Relaxed surfaces of SiGeCu4S6 (Pc)

Miller indices refer to the conventional cell with roughly a = 6.4 Å, b = 11.3 Å, c = 6.4 Å, beta = 108.0°. A slab's termination, or an adsorbate's site, needn't be the most stable one. Unless it was free, the lattice is the bulk crystal's, which may come from another functional.

A (010) slab with H added as an adsorbate (8 Cu, 2 Ge, 1 H, 12 S and 2 Si atoms, net moment 0.7 μB), relaxed in r2SCAN with the first 12 atoms held:
25
Lattice="2.0364 6.0271 0 -6.3661 0 0 0 0 23.4417" pbc="T T F"
S -3.314 2.346 5.545
S 0.923 5.437 5.665
Ge -2.937 0.366 6.353
Cu -5.101 3.364 6.374
Cu -2.375 2.962 7.522
Cu -0.134 0.056 7.626
S -2.313 5.289 7.615
S -0.133 2.366 7.841
Cu -3.379 0.065 9.501
S -3.402 2.369 9.535
Si 0.938 2.948 9.554
S 0.86 5.21 9.609
S -0.157 2.212 11.33
Cu -2.337 3.126 11.406
S -2.376 5.4 11.412
Si 1.96 5.986 11.394
S 0.868 5.417 13.122
S -3.298 2.383 13.279
Cu -3.362 0.124 13.374
Cu 0.959 3.16 13.451
Cu -6.141 0.363 14.616
Ge -2.265 3.145 15.144
S -0.146 2.463 15.259
S -2.237 5.373 15.277
H -3.061 2.569 16.316

A (010) slab with H added as an adsorbate (8 Cu, 2 Ge, 1 H, 12 S and 2 Si atoms, net moment 0.7 μB), relaxed in r2SCAN with the first 12 atoms held:
25
Lattice="2.0364 6.0271 0 -6.3661 0 0 0 0 23.4417" pbc="T T F"
S -3.314 2.346 5.545
S 0.923 5.437 5.665
Ge -2.937 0.366 6.353
Cu -5.101 3.364 6.374
Cu -2.375 2.962 7.522
Cu -0.134 0.056 7.626
S -2.313 5.289 7.615
S -0.133 2.366 7.841
Cu -3.379 0.065 9.501
S -3.402 2.369 9.535
Si 0.938 2.948 9.554
S 0.86 5.21 9.609
S -0.146 2.212 11.343
Cu -2.324 3.109 11.413
S -2.385 5.388 11.4
Si 1.953 5.981 11.393
S 0.871 5.391 13.107
Cu -3.329 0.192 13.256
S -3.249 2.415 13.333
Cu 0.975 3.084 13.366
Cu 0.154 0.47 14.564
S -2.361 5.27 15.033
S -0.078 2.526 15.264
Ge -2.348 2.83 15.446
H -1.778 5.71 16.165

A (010) slab with H added as an adsorbate (8 Cu, 2 Ge, 1 H, 12 S and 2 Si atoms, net moment 1 μB), relaxed in r2SCAN with the first 12 atoms held:
25
Lattice="2.0364 6.0271 0 -6.3661 0 0 0 0 23.4417" pbc="T T F"
S -3.314 2.346 5.545
S 0.923 5.437 5.665
Ge -2.937 0.366 6.353
Cu -5.101 3.364 6.374
Cu -2.375 2.962 7.522
Cu -0.134 0.056 7.626
S -2.313 5.289 7.615
S -0.133 2.366 7.841
Cu -3.379 0.065 9.501
S -3.402 2.369 9.535
Si 0.938 2.948 9.554
S 0.86 5.21 9.609
S -0.178 2.195 11.294
S -2.372 5.387 11.422
Si 1.973 5.989 11.388
Cu -2.723 3.14 11.541
S 0.881 5.507 13.116
Cu 0.755 3.208 13.239
Cu -3.523 0.147 13.436
S -3.435 2.387 13.504
Ge -1.426 3.175 14.457
Cu -6.065 0.015 14.825
S -2.062 5.171 15.38
H -2.088 0.827 16.016
S -0.913 1.497 16.109

A (010) slab with H added as an adsorbate (8 Cu, 2 Ge, 1 H, 12 S and 2 Si atoms, net moment 0.3 μB), relaxed in r2SCAN with the first 12 atoms held:
25
Lattice="2.0364 6.0271 0 -6.3661 0 0 0 0 23.4417" pbc="T T F"
S -3.314 2.346 5.545
S 0.923 5.437 5.665
Ge -2.937 0.366 6.353
Cu -5.101 3.364 6.374
Cu -2.375 2.962 7.522
Cu -0.134 0.056 7.626
S -2.313 5.289 7.615
S -0.133 2.366 7.841
Cu -3.379 0.065 9.501
S -3.402 2.369 9.535
Si 0.938 2.948 9.554
S 0.86 5.21 9.609
S -0.192 2.205 11.266
Si -0.051 0.012 11.388
Cu -2.502 3.159 11.418
S -2.355 5.447 11.44
H -0.894 3.905 13.199
S 0.992 5.631 13.218
Cu -3.353 0.257 13.441
S -3.3 2.48 13.41
Cu -5.088 3.525 14.154
Ge -1.614 3.554 14.506
Cu -5.966 0.555 14.668
S -2.136 5.507 15.439
S -0.03 2.509 15.666

A (010) slab (8 Cu, 2 Ge, 12 S and 2 Si atoms), relaxed in r2SCAN with the first 12 atoms held:
24
Lattice="2.0364 6.0271 0 -6.3661 0 0 0 0 23.4417" pbc="T T F"
S -3.314 2.346 5.545
S 0.923 5.437 5.665
Ge -2.937 0.366 6.353
Cu -5.101 3.364 6.374
Cu -2.375 2.962 7.522
Cu -0.134 0.056 7.626
S -2.313 5.289 7.615
S -0.133 2.366 7.841
Cu -3.379 0.065 9.501
S -3.402 2.369 9.535
Si 0.938 2.948 9.554
S 0.86 5.21 9.609
S -0.159 2.195 11.333
Cu -2.363 3.078 11.442
S -2.384 5.38 11.406
Si 1.957 5.959 11.389
S 0.88 5.384 13.102
S -3.34 2.277 13.328
Cu 0.87 3.082 13.323
Cu -1.368 5.982 13.414
Cu -6.104 0.324 14.568
Ge -1.91 3.358 14.588
S -0.092 2.396 15.279
S -2.281 5.338 15.399

A (010) slab with H added as an adsorbate (8 Cu, 2 Ge, 1 H, 12 S and 2 Si atoms, net moment 1 μB), relaxed in HSE06+D4 with the first 12 atoms held:
25
Lattice="2.0364 6.0271 0 -6.3661 0 0 0 0 23.4417" pbc="T T F"
S -3.314 2.346 5.545
S 0.923 5.437 5.665
Ge -2.937 0.366 6.353
Cu -5.101 3.364 6.374
Cu -2.375 2.962 7.522
Cu -0.134 0.056 7.626
S -2.313 5.289 7.615
S -0.133 2.366 7.841
Cu -3.379 0.065 9.501
S -3.402 2.369 9.535
Si 0.938 2.948 9.554
S 0.86 5.21 9.609
S -0.14 2.195 11.314
Cu -2.303 3.106 11.379
S -2.409 5.389 11.375
Si 1.954 5.977 11.355
S 0.881 5.409 13.054
Cu -3.323 0.18 13.182
S -3.278 2.417 13.302
Cu 0.904 3.079 13.279
Cu 0.127 0.514 14.534
S -2.364 5.299 15.012
Ge -2.245 2.947 15.205
S -0.057 2.574 15.292
H -1.722 5.652 16.139

A (010) slab (8 Cu, 2 Ge, 12 S and 2 Si atoms), relaxed in HSE06+D4 with the first 12 atoms held:
24
Lattice="2.0364 6.0271 0 -6.3661 0 0 0 0 23.4417" pbc="T T F"
S -3.314 2.346 5.545
S 0.923 5.437 5.665
Ge -2.937 0.366 6.353
Cu -5.101 3.364 6.374
Cu -2.375 2.962 7.522
Cu -0.134 0.056 7.626
S -2.313 5.289 7.615
S -0.133 2.366 7.841
Cu -3.379 0.065 9.501
S -3.402 2.369 9.535
Si 0.938 2.948 9.554
S 0.86 5.21 9.609
S -0.153 2.188 11.303
Cu -2.349 3.1 11.406
S -2.401 5.4 11.396
Si 1.956 5.97 11.357
S 0.874 5.404 13.048
Cu 0.9 3.105 13.25
S -3.317 2.319 13.318
Cu -3.383 0.024 13.359
Cu -6.138 0.335 14.545
Ge -1.938 3.361 14.616
S -0.096 2.452 15.235
S -2.268 5.347 15.354

A (010) slab with H added as an adsorbate (8 Cu, 2 Ge, 1 H, 12 S and 2 Si atoms, net moment 1 μB), relaxed in HSE06+D4 with the first 12 atoms held:
25
Lattice="2.0364 6.0271 0 -6.3661 0 0 0 0 23.4417" pbc="T T F"
S -3.314 2.346 5.545
S 0.923 5.437 5.665
Ge -2.937 0.366 6.353
Cu -5.101 3.364 6.374
Cu -2.375 2.962 7.522
Cu -0.134 0.056 7.626
S -2.313 5.289 7.615
S -0.133 2.366 7.841
Cu -3.379 0.065 9.501
S -3.402 2.369 9.535
Si 0.938 2.948 9.554
S 0.86 5.21 9.609
S -0.152 2.203 11.302
Si 1.96 6.001 11.349
Cu -2.353 3.098 11.417
S -2.404 5.384 11.392
S 0.869 5.471 13.063
Cu -3.359 0.117 13.342
S -3.35 2.395 13.295
Cu 0.886 3.197 13.359
Cu 0.151 0.459 14.62
Ge -2.325 3.194 15.124
S -0.214 2.571 15.227
S -2.317 5.418 15.224
H -3.123 2.641 16.306
